Relaxed point defects in Bi7RhBr8 (P21/c)

Each is one defect in a periodic cell, named by the atoms that it adds and removes. Nearby atoms may have rearranged, and its site needn't be the most stable one. Unless it was free, the lattice is the bulk crystal's, which may come from another functional.

One interstitial S atom (Bi56Br64Rh8S, charge -2), relaxed in r2SCAN+rVV10:
129
Lattice="9.1196 -14.6288 -0.2682 -9.1196 -14.6288 0.2682 -9.2151 0 -15.277" pbc="T T T"
Bi -14.364 -11.057 -14.88
Br -7.401 -5.869 -14.857
Br -7.399 -20.68 -14.624
Br -7.278 -15.517 -14.546
Br -16.426 -15.411 -14.223
Bi -4.578 -20.804 -13.833
Bi -13.696 -20.662 -13.803
Bi -4.454 -15.562 -13.799
Bi -13.603 -15.483 -13.395
Br -2.538 -11.59 -13.374
Bi -7.31 -18.129 -13.256
Br -11.629 -11.232 -13.324
Bi -7.325 -3.432 -13.296
Br -10.853 -21.003 -13.218
Br -10.803 -6.406 -13.124
Rh -4.61 -18.188 -12.99
Br -1.659 -15.383 -12.899
Rh -13.74 -18.135 -12.756
Bi -1.869 -18.246 -12.695
Br -10.755 -15.358 -12.677
Bi -11.005 -18.239 -12.448
Bi 0.285 -12.436 -12.442
Bi -8.924 -9.359 -12.394
Br -6.152 -8.947 -12.395
Bi -8.774 -23.833 -12.309
S -6.217 -23.655 -12.201
Bi -8.808 -12.527 -12.219
Br -6.021 -12.726 -12.104
Br -15.115 -12.722 -11.849
Br -7.732 -5.478 -11.11
Br -7.747 -19.97 -10.971
Br 1.479 -16.391 -11.04
Bi -4.932 -5.246 -10.933
Bi -4.933 -19.792 -10.786
Bi -4.822 -16.582 -10.79
Br -7.588 -16.241 -10.815
Bi -2.672 -10.948 -10.56
Br -3.005 -22.691 -10.432
Bi -13.992 -16.697 -10.423
Bi -11.862 -10.95 -10.388
Br -2.96 -7.999 -10.399
Rh 0.072 -10.769 -10.292
Rh -9.104 -10.813 -10.093
Bi -6.309 -25.125 -10.033
Bi -6.385 -10.699 -9.874
Br -2.145 -18.632 -9.769
Br -2.87 -13.687 -9.845
Br -11.938 -13.732 -9.661
Br -11.294 -18.574 -9.517
Bi 0.153 -13.361 -9.373
Bi -9.293 -8.189 -9.393
Bi -9.252 -22.776 -9.308
Bi -9.087 -13.351 -9.106
Br 2.915 -13.556 -8.894
Br -6.389 -22.563 -8.596
Br -6.463 -8.12 -8.551
Br -6.248 -13.143 -8.397
Bi 0.474 -18.628 -8.055
Br -3.351 -25.327 -7.79
Bi -8.672 -18.328 -7.783
Br -5.805 -18.311 -7.662
Br -5.781 -4.094 -7.653
Bi -0.404 -10.705 -7.632
Br -3.302 -10.626 -7.633
Bi -9.609 -10.683 -7.388
Br -2.742 -16.014 -7.109
Br -2.828 -21.077 -6.94
Br -12.077 -15.976 -6.878
Br -2.604 -6.41 -6.893
Bi 0.097 -15.942 -6.326
Bi -0.017 -21.146 -6.107
Bi -9.269 -15.672 -6.077
Bi 0.199 -6.226 -6.072
Br 1.718 -12.668 -5.732
Br 1.875 -9.322 -5.672
Bi -2.744 -18.476 -5.618
Br 2.919 -15.818 -5.569
Br -6.427 -15.182 -5.59
Br -7.032 -10.689 -5.639
Bi -2.749 -3.786 -5.623
Rh -0.042 -18.515 -5.368
Bi 4.59 -12.625 -5.152
Rh -9.178 -18.215 -5.097
Br -6.313 -6.833 -5.079
Bi 2.698 -18.572 -5.013
Bi -6.448 -17.978 -4.767
Bi -4.426 -24.018 -4.701
Br -6.139 -20.791 -4.747
Bi -4.386 -12.594 -4.582
Br -10.727 -12.898 -4.461
Br -1.642 -12.931 -4.515
Bi -4.298 -9.421 -4.515
Br -1.508 -23.782 -4.391
Br -1.516 -9.151 -4.306
Br 5.887 -16.495 -3.63
Br -3.104 -16.456 -3.404
Bi -0.304 -16.793 -3.25
Bi 1.669 -11.081 -3.288
Br -3.078 -20.244 -3.098
Bi -0.319 -19.987 -3.083
Br -2.969 -5.609 -3.145
Bi -0.209 -5.129 -3.109
Bi -9.556 -16.568 -2.948
Rh 4.365 -11.12 -2.867
Bi -7.39 -10.97 -2.688
Br 1.398 -13.934 -2.434
Br -7.616 -13.847 -2.387
Bi -2.02 -25.814 -2.3
Rh -4.65 -11.03 -2.332
Br 1.533 -22.813 -2.208
Br 1.475 -8.269 -2.206
Br 2.404 -18.157 -2.082
Bi 4.232 -13.732 -2.096
Bi -1.951 -11.088 -2.061
Bi 4.281 -8.575 -1.865
Br -6.713 -17.729 -1.842
Bi -4.783 -13.64 -1.566
Bi -4.707 -8.462 -1.417
Br 7.082 -13.76 -1.163
Br -1.975 -13.748 -0.793
Br -2.012 -23.5 -0.563
Br -1.88 -8.583 -0.626
Bi 5.067 -18.171 -0.403
Bi -4.045 -17.951 -0.174
Br 1.127 -25.809 -0.079
Br -1.177 -17.977 -0.069
Br 1.209 -11.213 -0.095
Bi 3.993 -11.223 -0.149
Br -1.187 -3.376 -0.054

One interstitial S atom (Bi56Br64Rh8S), loosely relaxed in r2SCAN+rVV10:
129
Lattice="9.1196 -14.6288 -0.2682 -9.1196 -14.6288 0.2682 -9.2151 0 -15.277" pbc="T T T"
Br -7.954 -11.445 -15.125
Bi -5.071 -11.23 -14.988
Br -7.431 -20.154 -14.942
Bi -14.249 -11.278 -14.845
Br -7.447 -5.527 -14.826
Br -7.162 -15.276 -14.371
Br -16.439 -15.306 -14.242
Bi -4.663 -20.612 -14.041
Bi -13.682 -20.382 -13.883
Br -10.79 -20.592 -13.667
Bi -4.334 -15.453 -13.398
Br -10.954 -6.476 -13.265
Bi -7.3 -17.905 -13.17
Bi -13.664 -15.251 -13.221
Br -2.746 -12.232 -13.2
Br -11.712 -11.405 -13.073
Bi -7.341 -3.238 -13.139
Rh -4.605 -18.13 -12.891
Rh -13.737 -17.928 -12.712
Br -3.076 -8.83 -12.731
Bi -1.88 -18.382 -12.59
Bi -10.991 -18.001 -12.489
Br -1.548 -15.534 -12.487
Bi 0.053 -12.237 -12.498
Br -6.345 -23.521 -12.384
Br -10.873 -15.109 -12.302
Bi -9.162 -9.393 -12.254
Bi -9.28 -23.631 -12.228
Br -6.454 -8.841 -12.23
Bi -8.847 -12.545 -11.895
Br -6.167 -27.354 -11.79
Br -6.064 -12.652 -11.698
Br -7.84 -20.058 -11.137
Br -7.689 -5.393 -11.095
Bi -4.867 -5.172 -10.978
Bi -5.022 -19.945 -10.897
Br 1.581 -16.274 -10.753
Br -3.222 -22.776 -10.458
Bi -4.811 -16.762 -10.535
Br -7.572 -16.309 -10.502
Bi -2.98 -10.634 -10.516
Bi -13.917 -16.645 -10.313
Rh -0.271 -10.665 -10.304
Bi -12.039 -11.031 -10.155
Bi -6.636 -25.167 -9.875
Rh -9.307 -10.756 -9.883
Br -2.177 -19.078 -9.767
Br -11.166 -18.803 -9.71
Br -3.056 -13.617 -9.706
Bi -6.602 -10.499 -9.648
Bi -0.292 -13.294 -9.483
Bi -9.554 -8.089 -9.349
Br -3.202 -7.874 -9.331
Bi -9.47 -22.761 -9.094
Br -12.052 -13.739 -9.089
Bi -9.177 -13.21 -8.727
Br -6.562 -22.656 -8.382
Br -6.758 -7.91 -8.367
Br 2.484 -12.565 -8.116
Bi 0.473 -18.856 -8.014
Br -6.374 -12.788 -7.935
Bi -8.663 -19.223 -7.766
Br -5.765 -18.894 -7.68
Br -5.812 -4.2 -7.661
Bi -0.436 -10.858 -7.574
Br -3.421 -25.17 -7.526
Br -3.225 -10.859 -7.423
Br -2.931 -16.378 -7.263
Bi -9.728 -10.467 -7.2
Br -12.16 -16.56 -6.878
Br -2.51 -21.34 -6.683
S -1.63 -5.764 -6.673
Bi -0.105 -16.014 -6.616
Bi -9.317 -16.319 -6.464
Br 2.742 -15.492 -6.165
Br -6.522 -15.65 -5.968
Bi 0.298 -21.121 -5.733
Bi -2.676 -18.685 -5.532
Br -7.033 -10.14 -5.385
Br 2.128 -10.008 -5.415
Bi 0.621 -6.804 -5.394
Rh 0.009 -18.429 -5.342
Bi -2.919 -4.01 -5.234
Rh -9.25 -18.765 -5.108
Bi 2.703 -18.132 -5.068
Bi -6.494 -18.301 -4.923
Bi 4.748 -12.717 -4.662
Br -1.566 -13.04 -4.595
Br -5.995 -6.41 -4.605
Br -5.744 -21.074 -4.465
Bi -4.322 -12.703 -4.532
Br -10.732 -13.034 -4.358
Bi -4.247 -9.495 -4.418
Bi -4.18 -24.15 -4.303
Br -1.386 -9.211 -4.288
Br -1.33 -23.899 -4.133
Br -3.236 -16.489 -3.553
Br 5.924 -16.38 -3.56
Bi -0.405 -16.53 -3.408
Bi -9.516 -16.709 -3.255
Br 1.726 -13.831 -2.964
Bi -0.089 -19.655 -2.886
Br -2.793 -20.207 -2.829
Br -7.397 -13.923 -2.783
Br -2.807 -5.785 -2.801
Bi -0.093 -5.174 -2.761
Bi 1.925 -10.948 -2.675
Bi -7.256 -11.009 -2.601
Rh 4.671 -11.165 -2.402
Br 2.44 -17.468 -2.251
Rh -4.514 -11.158 -2.276
Br -6.731 -17.707 -2.07
Bi -1.806 -11.239 -2.057
Bi -1.742 -25.931 -2.022
Br 1.764 -22.893 -1.973
Br 1.85 -8.194 -1.797
Bi 4.477 -13.78 -1.683
Bi -4.668 -13.785 -1.585
Bi -4.514 -8.631 -1.268
Bi -4.37 -23.249 -1.174
Br 7.303 -13.988 -1.05
Br -1.861 -13.807 -0.732
Br -1.53 -23.55 -0.476
Br -1.652 -8.878 -0.492
Bi 5.064 -17.843 -0.282
Bi -4.081 -17.577 -0.108
Br -1.256 -17.382 -0.095
Br 1.244 -26.115 -0.04
Br -1.231 -3.221 0.023

One interstitial S atom (Bi56Br64Rh8S, charge -1, atomic moments summing to 0.8 μB), relaxed in r2SCAN+rVV10:
129
Lattice="9.1196 -14.6288 -0.2682 -9.1196 -14.6288 0.2682 -9.2151 0 -15.277" pbc="T T T"
Br -7.977 -26.076 -15.306
Br -10.455 -3.207 -15.208
Br -7.941 -11.443 -15.131
Bi -5.065 -11.276 -15.026
Br -7.462 -20.204 -14.904
Bi -14.248 -11.276 -14.852
Br -7.528 -5.621 -14.742
Br -7.179 -15.293 -14.38
Br -16.497 -15.274 -14.2
Bi -4.687 -20.623 -14.006
Bi -13.762 -20.422 -13.884
Br -10.843 -20.623 -13.724
Bi -4.372 -15.475 -13.424
Bi -13.706 -15.296 -13.32
Br -10.976 -6.486 -13.271
Bi -7.338 -17.929 -13.167
Br -2.712 -12.286 -13.211
Br -11.709 -11.387 -13.071
Bi -7.364 -3.258 -13.145
Rh -4.647 -18.14 -12.881
Rh -13.769 -17.953 -12.764
Br -3.06 -8.882 -12.769
Bi -1.919 -18.383 -12.575
Bi -11.01 -18.025 -12.559
Br -1.574 -15.55 -12.498
Bi 0.11 -12.281 -12.481
Br -6.323 -23.518 -12.404
Br -10.917 -15.128 -12.296
Bi -9.167 -9.416 -12.267
Br -6.455 -8.832 -12.255
Bi -9.252 -23.667 -12.241
Bi -8.848 -12.57 -11.89
Br -6.113 -27.342 -11.847
Br -6.063 -12.65 -11.749
Br -7.86 -20.057 -11.106
Br -7.714 -5.364 -11.059
Bi -4.875 -5.149 -10.97
Bi -5.057 -19.932 -10.853
Br 1.596 -16.246 -10.792
Bi -2.944 -10.708 -10.563
Br -3.201 -22.776 -10.464
Bi -4.847 -16.766 -10.525
Br -7.603 -16.304 -10.534
Bi -13.897 -16.638 -10.375
Rh -0.225 -10.679 -10.31
Bi -12 -11.046 -10.132
Bi -6.599 -25.179 -9.873
Rh -9.267 -10.755 -9.887
Br -11.212 -18.804 -9.782
Br -2.207 -19.005 -9.728
Br -2.992 -13.656 -9.695
Bi -6.56 -10.486 -9.684
Bi -0.211 -13.282 -9.437
Bi -9.539 -8.089 -9.361
Br -3.22 -7.972 -9.415
Bi -9.476 -22.759 -9.123
Br -11.994 -13.733 -9.041
Bi -9.121 -13.212 -8.724
Br -6.572 -22.685 -8.382
Br -6.736 -7.922 -8.367
Br 2.593 -12.681 -8.239
Bi 0.468 -18.789 -8.023
Br -6.304 -12.807 -8.018
Br -5.807 -4.158 -7.677
Br -5.813 -18.81 -7.603
Bi -0.468 -10.793 -7.579
Br -3.416 -25.131 -7.538
Bi -8.781 -19.226 -7.541
Br -3.233 -10.88 -7.436
Br -2.931 -16.328 -7.204
Bi -9.703 -10.454 -7.205
S -1.847 -6.053 -6.887
Br -12.096 -16.586 -6.824
Br -2.52 -21.304 -6.709
Bi -0.093 -15.98 -6.566
Bi -9.286 -16.182 -6.235
Br 2.763 -15.475 -6.131
Br -6.449 -15.536 -5.873
Bi 0.302 -21.096 -5.79
Bi -2.679 -18.662 -5.517
Br 2.105 -10.063 -5.46
Bi 0.479 -6.652 -5.462
Br -7.046 -10.228 -5.419
Rh 0.016 -18.419 -5.347
Bi -2.707 -4.184 -5.315
Bi 2.742 -18.144 -5.104
Rh -9.084 -18.547 -4.896
Bi -6.37 -18.209 -4.834
Bi 4.719 -12.642 -4.739
Br -5.986 -6.425 -4.651
Br -1.616 -13.057 -4.602
Bi -4.369 -12.68 -4.553
Br -5.8 -21.011 -4.406
Br -10.77 -13.014 -4.416
Bi -4.241 -9.478 -4.418
Bi -4.215 -24.083 -4.318
Br -1.409 -9.258 -4.278
Br -1.36 -23.867 -4.151
Br 5.912 -16.46 -3.557
Br -3.186 -16.488 -3.499
Bi -0.349 -16.552 -3.375
Bi -9.556 -16.54 -3.057
Bi -0.034 -19.68 -2.915
Br 1.674 -13.82 -2.938
Br -2.747 -20.234 -2.844
Br -7.456 -13.88 -2.718
Bi 1.896 -10.927 -2.7
Br -2.756 -5.785 -2.743
Bi -0.045 -5.057 -2.698
Bi -7.264 -10.967 -2.587
Rh 4.64 -11.15 -2.447
Rh -4.522 -11.153 -2.281
Br 2.487 -17.512 -2.234
Bi -1.773 -25.935 -2.071
Bi -1.814 -11.262 -2.076
Br 1.773 -22.858 -1.978
Br -6.656 -17.671 -1.878
Bi 4.446 -13.782 -1.776
Br 1.849 -8.196 -1.799
Bi -4.7 -13.78 -1.592
Bi -4.489 -8.626 -1.27
Bi -4.385 -23.257 -1.17
Br 7.272 -13.975 -1.08
Br -1.9 -13.826 -0.732
Br -1.534 -23.599 -0.49
Br -1.639 -8.901 -0.507
Bi 5.051 -17.87 -0.285
Bi -4.071 -17.666 -0.177
Br -1.186 -17.393 -0.105

One interstitial N atom (Bi56Br64NRh8, charge -3), relaxed in r2SCAN+rVV10:
129
Lattice="9.1196 -14.6288 -0.2682 -9.1196 -14.6288 0.2682 -9.2151 0 -15.277" pbc="T T T"
Bi -4.906 -11.343 -15.267
Br -7.853 -26.056 -14.966
Br -7.601 -5.692 -14.912
Br -7.52 -20.393 -14.731
Br -7.417 -15.422 -14.652
Bi -13.55 -11.65 -14.473
N -11.361 -11.87 -14.31
Bi -4.818 -6.043 -14.151
Bi -4.652 -20.494 -14.071
Br -16.38 -15.314 -14.097
Bi -4.659 -15.323 -13.725
Br -10.897 -6.002 -13.409
Br -11.12 -21.234 -13.261
Bi -13.559 -15.526 -13.26
Bi -7.409 -17.979 -13.232
Br -2.557 -11.28 -13.205
Bi -7.403 -3.331 -13.236
Rh -4.699 -17.966 -13.043
Bi -9.639 -12.158 -12.956
Br -12.279 -9.053 -12.82
Rh -13.828 -18.197 -12.732
Bi -1.955 -17.976 -12.711
Br -1.908 -15.078 -12.581
Br -6.381 -8.938 -12.595
Br -10.714 -15.595 -12.505
Bi -9.357 -9.023 -12.524
Bi -11.105 -18.471 -12.419
Bi 0.135 -12.424 -12.199
Bi -9.108 -23.911 -12.054
Br -6.274 -12.887 -12.102
Br -6.389 -23.539 -11.962
Br -6.204 -27.302 -11.653
Br -7.796 -20.01 -11.072
Br -7.925 -5.464 -11.148
Bi -5.138 -5.403 -11.002
Bi -4.958 -19.698 -10.932
Br 1.484 -16.338 -10.903
Bi -4.907 -16.51 -10.745
Br -7.657 -16.284 -10.639
Rh -9.559 -10.791 -10.422
Bi -12.219 -10.567 -10.355
Bi -13.994 -16.879 -10.347
Bi -2.969 -10.885 -10.292
Bi -6.785 -10.803 -10.3
Br -3.152 -7.99 -10.297
Rh -0.212 -10.782 -10.019
Br -2.172 -18.845 -9.883
Br -3.294 -22.51 -9.822
Br -12.422 -13.652 -9.817
Bi -9.655 -13.411 -9.755
Bi -6.64 -25.346 -9.465
Br -11.372 -18.837 -9.503
Br -3.182 -13.626 -9.44
Bi -9.46 -8.313 -9.361
Bi -9.462 -22.773 -9.087
Bi -0.267 -13.317 -9.053
Br -6.663 -8.251 -8.617
Br -6.667 -22.589 -8.328
Br 2.583 -13.253 -8.322
Br -6.818 -12.689 -8.134
Bi 0.493 -18.789 -8.02
Bi -8.658 -18.678 -7.801
Br -5.796 -18.618 -7.716
Bi -9.502 -11.156 -7.678
Br -5.773 -4.213 -7.689
Br -3.235 -25.455 -7.638
Br -3.507 -10.488 -7.443
Bi -0.668 -10.661 -7.306
Br -2.739 -16.318 -7.189
Br -11.942 -16.106 -7.01
Br -2.553 -21.372 -6.695
Br -2.583 -6.57 -6.74
Bi 0.075 -16.069 -6.346
Bi -9.1 -15.891 -6.309
Bi 0.284 -21.282 -5.989
Br 2.169 -10.481 -5.905
Bi 0.233 -6.429 -5.86
Br 2.922 -15.72 -5.84
Br -6.268 -15.438 -5.766
Bi -2.634 -18.701 -5.589
Bi -2.666 -3.895 -5.642
Rh 0.073 -18.617 -5.338
Rh -9.092 -18.366 -5.119
Br -6.815 -10.521 -5.071
Bi 2.802 -18.497 -5.05
Bi 4.856 -12.615 -5.006
Br -6.041 -6.727 -4.872
Br -6.041 -21.059 -4.844
Bi -6.365 -18.17 -4.849
Br -1.459 -13.153 -4.638
Bi -4.044 -24.084 -4.517
Br -1.237 -24.009 -4.376
Br -10.628 -13.109 -4.449
Bi -4.169 -12.635 -4.323
Br -1.165 -9.226 -4.207
Bi -3.944 -9.52 -4.027
Br -3.085 -16.705 -3.502
Br -3.148 -1.818 -3.524
Bi -0.277 -16.879 -3.241
Bi -9.447 -16.544 -3.113
Br -2.868 -20.413 -2.998
Bi -0.108 -20.075 -3.039
Bi 1.968 -10.969 -3.004
Br -2.927 -5.541 -3.045
Bi -0.177 -5.067 -2.984
Br 1.682 -13.885 -2.892
Rh 4.727 -11.182 -2.706
Br -7.443 -13.951 -2.469
Bi -1.668 -26 -2.158
Br 2.514 -17.908 -2.161
Bi -6.994 -11.047 -2.186
Br 1.991 -8.212 -2.167
Bi 4.459 -13.796 -2.034
Br 2.052 -22.854 -1.882
Br -6.663 -17.737 -1.919
Rh -4.251 -11.33 -1.93
Bi -4.585 -14.001 -1.508
Bi -4.304 -23.303 -1.391
Bi -1.635 -11.653 -1.172
Br -1.769 -14.583 -0.979
Br 7.264 -13.856 -0.981
Bi -4.174 -8.785 -1.005
Br -1.479 -23.633 -0.584
Br -1.308 -8.709 -0.641
Bi 5.07 -17.792 -0.446
Bi -4.084 -17.917 -0.133
Br 1.541 -11.283 -0.131
Br -1.244 -18.197 -0.031
Br -1.179 -2.871 -0.015

One interstitial N atom (Bi56Br64NRh8, charge -1), relaxed in r2SCAN+rVV10:
129
Lattice="9.1196 -14.6288 -0.2682 -9.1196 -14.6288 0.2682 -9.2151 0 -15.277" pbc="T T T"
Br -7.991 -11.448 -15.273
Br -8.042 -25.995 -15.197
Bi -5.146 -11.359 -15.146
N -14.072 -13.555 -15.022
Br -7.536 -20.351 -14.833
Br -7.505 -5.709 -14.819
Bi -14.226 -11.466 -14.719
Br -7.313 -15.322 -14.475
Bi -4.709 -20.608 -14.062
Br -16.658 -15.423 -14.097
Bi -13.773 -20.526 -13.786
Bi -4.497 -15.447 -13.593
Bi -13.806 -15.217 -13.387
Br -2.51 -11.533 -13.382
Br -10.971 -6.383 -13.322
Br -10.917 -20.855 -13.237
Bi -7.409 -17.97 -13.244
Br -11.562 -11.438 -13.089
Bi -7.433 -3.351 -13.144
Rh -4.697 -18.101 -12.983
Bi -1.954 -18.284 -12.67
Rh -13.853 -18.044 -12.689
Br -1.735 -15.378 -12.611
Br -10.918 -15.179 -12.599
Bi -11.127 -18.072 -12.416
Bi -8.975 -23.943 -12.255
Br -6.218 -23.553 -12.259
Bi 0.259 -12.496 -12.282
Bi -8.952 -9.375 -12.233
Br -6.193 -8.991 -12.247
Bi -8.819 -12.536 -12.011
Br -6.034 -27.334 -11.781
Br -5.996 -12.742 -11.812
Br -7.844 -20.012 -11.089
Br -7.811 -5.521 -11.047
Bi -5.024 -19.85 -10.906
Bi -4.995 -5.241 -10.917
Br 1.397 -16.333 -10.794
Bi -4.892 -16.675 -10.661
Br -7.658 -16.253 -10.655
Br -3.006 -22.688 -10.496
Bi -2.784 -10.907 -10.505
Br -3.007 -8.019 -10.54
Bi -14.055 -16.734 -10.339
Bi -11.878 -10.95 -10.2
Rh -0.047 -10.742 -10.199
Rh -9.139 -10.808 -9.899
Br -2.207 -18.922 -9.81
Bi -6.466 -25.248 -9.665
Bi -6.44 -10.699 -9.661
Br -2.902 -13.639 -9.596
Br -11.32 -18.723 -9.521
Br -12.016 -13.713 -9.373
Bi -9.356 -22.715 -9.316
Bi -9.331 -8.169 -9.267
Bi -0.046 -13.259 -9.138
Bi -9.165 -13.324 -8.868
Br -6.537 -22.604 -8.438
Br 2.784 -13.009 -8.353
Br -6.514 -8.058 -8.423
Br -6.329 -13.108 -8.101
Bi 0.452 -18.764 -8.045
Bi -8.701 -18.643 -7.757
Br -5.846 -18.692 -7.66
Br -3.377 -10.445 -7.653
Br -3.379 -25.198 -7.6
Br -5.828 -4.145 -7.634
Bi -0.531 -10.54 -7.512
Br -2.874 -16.295 -7.234
Bi -9.628 -10.633 -7.197
Br -2.654 -6.585 -6.853
Br -2.637 -21.352 -6.838
Br -11.98 -16.161 -6.848
Bi -0.063 -16.034 -6.436
Bi -9.155 -15.943 -6.076
Br 2.799 -15.609 -5.955
Bi 0.159 -6.48 -5.962
Bi 0.177 -21.196 -5.95
Br 2.091 -10.391 -5.746
Bi -2.733 -18.691 -5.637
Br -6.291 -15.552 -5.551
Bi -2.749 -3.951 -5.578
Br -7.028 -10.501 -5.459
Rh -0.031 -18.541 -5.359
Rh -9.165 -18.465 -5.056
Bi 2.7 -18.334 -5.049
Bi 4.759 -12.622 -4.859
Br -6.166 -21.212 -4.785
Bi -6.428 -18.311 -4.768
Br -1.668 -12.964 -4.794
Br -6.143 -6.591 -4.812
Bi -4.435 -12.323 -4.736
Bi -4.223 -24.069 -4.369
Bi -4.162 -9.268 -4.357
Br -10.726 -13.012 -4.315
Br -1.404 -23.886 -4.169
Br -1.38 -9.199 -4.227
Br -3.17 -16.651 -3.547
Br -3.208 -1.915 -3.434
Bi -0.369 -16.775 -3.289
Br -2.987 -20.348 -3.026
Bi -0.237 -19.939 -3.014
Br 1.61 -13.911 -2.951
Br -2.982 -5.66 -2.999
Bi -0.227 -5.267 -2.999
Bi -9.501 -16.729 -2.947
Bi 1.828 -11.019 -2.871
Rh 4.574 -11.173 -2.548
Bi -7.266 -11.069 -2.482
Br -7.552 -13.953 -2.438
Rh -4.538 -11.239 -2.274
Br 2.405 -17.729 -2.163
Bi -1.839 -11.42 -2.114
Bi -1.837 -25.899 -2.006
Br 1.771 -22.892 -2.047
Br 1.71 -8.272 -2.015
Br -6.725 -17.739 -1.893
Bi 4.376 -13.826 -1.925
Bi -4.645 -14.045 -1.81
Bi 4.556 -8.646 -1.502
Bi -4.448 -8.711 -1.318
Br 7.175 -13.939 -1.053
Br -1.751 -14.02 -1.024
Br -1.652 -8.964 -0.522
Br -1.733 -23.478 -0.449
Bi 5.011 -17.892 -0.394
Bi -4.137 -17.738 -0.083
Br -1.266 -17.778 -0.037
Br -1.263 -3.222 -0.002

One interstitial N atom (Bi56Br64NRh8, charge +1), loosely relaxed in r2SCAN+rVV10:
129
Lattice="9.1196 -14.6288 -0.2682 -9.1196 -14.6288 0.2682 -9.2151 0 -15.277" pbc="T T T"
Bi -5.138 -11.406 -15.176
Br -7.955 -11.324 -15.12
Bi -14.272 -11.439 -14.92
Br -7.52 -20.34 -14.815
Br -7.533 -5.853 -14.807
Br -7.331 -15.246 -14.4
Br -16.496 -15.408 -14.235
Bi -4.697 -20.535 -14.099
Br -11.521 -11.622 -14.114
Bi -4.698 -6.043 -14.057
Bi -4.498 -15.373 -13.581
Bi -13.672 -15.507 -13.493
Br -10.927 -6.276 -13.413
Br -10.94 -21.022 -13.343
Br -2.438 -11.644 -13.329
Bi -7.405 -3.419 -13.274
Bi -7.392 -17.94 -13.243
Rh -4.693 -18.032 -13.001
Rh -13.821 -18.141 -12.79
Bi -1.944 -18.182 -12.708
Br -10.801 -15.365 -12.743
Br -1.693 -15.309 -12.689
Bi -11.073 -18.295 -12.512
Bi -8.895 -23.977 -12.284
Br -6.145 -23.548 -12.327
Bi 0.372 -12.517 -12.346
Br -6.323 -9.009 -12.252
Bi -9.138 -8.869 -11.985
Br -6.147 -12.601 -11.831
Bi -8.941 -12.892 -11.725
Br -15.016 -12.737 -11.622
N -9.922 -10.903 -11.577
Br -7.806 -20.001 -11.107
Br -7.845 -5.514 -11.094
Br 1.487 -16.337 -10.961
Bi -4.985 -19.799 -10.936
Bi -4.986 -5.212 -10.923
Br -2.643 -22.637 -10.655
Bi -4.892 -16.627 -10.663
Br -7.671 -16.198 -10.632
Br -2.962 -8.098 -10.576
Bi -13.994 -16.682 -10.486
Bi -2.676 -10.989 -10.505
Bi -11.744 -10.872 -10.185
Rh 0.054 -10.794 -10.228
Br -2.213 -18.852 -9.86
Bi -6.373 -25.292 -9.761
Br -11.615 -13.679 -9.653
Rh -8.957 -10.656 -9.72
Br -11.351 -18.896 -9.637
Br -2.756 -13.724 -9.579
Bi -6.264 -10.551 -9.647
Bi -9.276 -22.778 -9.326
Bi 0.11 -13.304 -9.182
Bi -9.011 -8.067 -8.816
Br -6.457 -22.676 -8.474
Bi -8.836 -13.165 -8.538
Br 2.963 -13.051 -8.462
Br -6.242 -7.942 -8.322
Br -6.054 -13.017 -8.122
Bi 0.412 -18.755 -8.011
Bi -8.741 -18.755 -7.766
Br -5.907 -18.749 -7.691
Br -5.872 -4.037 -7.669
Br -3.336 -25.218 -7.612
Br -3.334 -10.501 -7.64
Bi -0.47 -10.612 -7.524
Br -2.99 -16.357 -7.219
Br -12.064 -16.262 -6.981
Br -2.579 -21.378 -6.912
Bi -9.567 -10.552 -6.911
Br -2.681 -6.637 -6.88
Bi -0.194 -16.007 -6.477
Bi -9.257 -16.032 -6.156
Br 2.652 -15.5 -5.925
Bi 0.124 -6.552 -5.935
Bi 0.22 -21.148 -5.823
Br -6.402 -15.586 -5.673
Br 2.059 -10.532 -5.739
Bi -2.776 -18.748 -5.634
Br -6.99 -10.456 -5.582
Bi -2.795 -4.033 -5.614
Rh -0.08 -18.497 -5.344
Rh -9.211 -18.524 -5.078
Bi 2.64 -18.229 -5.038
Bi 4.669 -12.624 -4.935
Br -6.171 -21.222 -4.846
Bi -6.483 -18.335 -4.793
Br -6.115 -6.507 -4.768
Br -1.597 -13 -4.69
Bi -4.321 -12.589 -4.655
Bi -4.273 -24.089 -4.403
Br -10.811 -13.052 -4.416
Bi -4.125 -9.405 -4.336
Br -1.454 -23.876 -4.166
Br -1.36 -9.335 -4.228
Br -3.313 -16.686 -3.561
Br -3.252 -1.908 -3.508
Bi -0.511 -16.671 -3.342
Br -2.962 -20.411 -3.032
Bi -9.565 -16.747 -3.015
Br -3.051 -5.662 -3.034
Bi -0.295 -5.285 -2.998
Bi -0.233 -19.819 -2.943
Br 1.484 -13.935 -2.751
Bi 1.754 -11.04 -2.836
Br -7.677 -13.901 -2.648
Rh 4.489 -11.219 -2.6
Bi -7.329 -11.013 -2.593
Rh -4.592 -11.195 -2.318
Bi -1.916 -26.014 -2.075
Br 1.649 -22.887 -2.068
Br 2.335 -17.723 -2.144
Br 1.702 -8.279 -2.096
Bi 4.29 -13.863 -1.971
Br -6.765 -17.842 -1.88
Bi -4.845 -13.879 -1.797
Bi -1.949 -11.365 -1.736
Bi 4.538 -8.708 -1.537
Bi -4.581 -8.663 -1.262
Br -2.047 -14.258 -1.17
Br 7.121 -13.97 -1.067
Br -1.748 -8.64 -0.709
Br -1.783 -23.672 -0.426
Bi 4.994 -17.807 -0.418
Bi -4.128 -18.002 -0.222
Br 1.128 -26.054 -0.057
Br -1.258 -17.953 -0.111
Br -1.27 -3.145 -0.051
